Relaxed structures from a DFT study of the aqueous cleavage of the In-O bond of In(OH)2(H2O)-OIn(OH)2(H2O) (a cluster model of In2O3) by F⁻; 3 further explicit waters

They can include metastable forms and fragments. Learned potentials proposed many of the starting structures.

The reactants' complex (1 F, 14 H, 2 In and 10 O atoms, charge -1, singlet), relaxed in B3LYP-D4 in a continuum of water:
27
pbc="F F F"
O -2.633 -2.117 1.565
In -1.27 -0.77 0.83
O -1.373 1.299 0.615
O -0.488 -0.547 2.959
O 0.716 -1.312 0.252
In 2.204 0.172 0.649
O 4.078 -0.372 0.029
O 1.334 1.862 -0.17
O 2.005 0.078 2.724
F 0.391 -1.591 -2.326
O -1.974 1.587 -2.011
O -1.882 -1.085 -1.343
O 0.693 1.041 -2.71
H -3.157 -2.466 0.828
H -1.734 1.728 1.405
H 0.503 -0.293 2.951
H -0.557 -1.37 3.468
H 4.188 -0.135 -0.904
H 0.4 1.825 0.138
H 0.699 -1.491 -0.73
H 2.242 0.923 3.137
H -1.059 1.485 -2.368
H -1.829 1.658 -1.033
H -1.029 -1.346 -1.827
H -2.089 -0.183 -1.699
H 0.995 1.36 -1.819
H 0.626 0.059 -2.609

The products' complex (1 F, 14 H, 2 In and 10 O atoms, charge -1, singlet), relaxed in B3LYP-D4 in a continuum of water:
27
pbc="F F F"
O 2.301 2.166 0.155
In 0.251 2.302 -0.032
O -0.431 4.21 0.325
O -0.551 1.471 -1.756
O -0.401 1.105 1.624
In -0.884 -2.016 -0.179
O -1.829 -3.791 -0.675
O 1.049 -1.671 -0.877
O -1.58 -0.881 -2.095
F -0.094 -2.695 1.672
O 1.313 -0.65 2.63
O -2.072 -0.65 0.906
O 2.996 -0.429 0.481
H 2.734 2.612 -0.589
H -1.321 4.307 -0.047
H -2.723 -0.251 0.309
H -0.99 2.16 -2.276
H 0.801 -1.453 2.357
H 1.016 -1.351 -1.791
H -2.545 -0.803 -2.144
H -1.139 0.428 1.336
H 0.309 0.519 2.033
H 2.03 -0.59 1.949
H -1.227 0.067 -1.987
H 2.806 0.532 0.325
H 2.302 -0.901 -0.059
H -2.122 -3.75 -1.597

An intermediate (1 F, 14 H, 2 In and 10 O atoms, charge -1, singlet), relaxed in B3LYP-D4 in a continuum of water:
27
pbc="F F F"
O 1.131 3.123 2.304
In 1.084 1.684 0.843
O -0.015 2.142 -0.862
O 2.936 0.828 0.45
O 0.217 -0.127 1.516
In 0.086 -1.915 0.333
O 1.885 -1.183 -0.884
O 1.142 -3.581 0.931
O -1.107 -1.572 -1.352
F -1.587 -2.487 1.521
O -2.558 -0.029 2.002
O -2.388 0.756 -0.662
O 0.421 0.195 -2.74
H 0.308 3.635 2.271
H 0.003 3.092 -1.054
H 2.401 -0.475 -0.384
H 3.491 1.408 -0.093
H 1.5 -0.692 -1.657
H 1.99 -3.595 0.463
H -2.018 -0.116 -0.951
H -1.689 -2.322 -1.542
H -2.593 0.311 1.075
H -0.685 0.042 1.872
H -1.602 1.354 -0.715
H -2.379 -0.992 1.888
H -0.255 -0.456 -2.43
H 0.282 0.973 -2.144
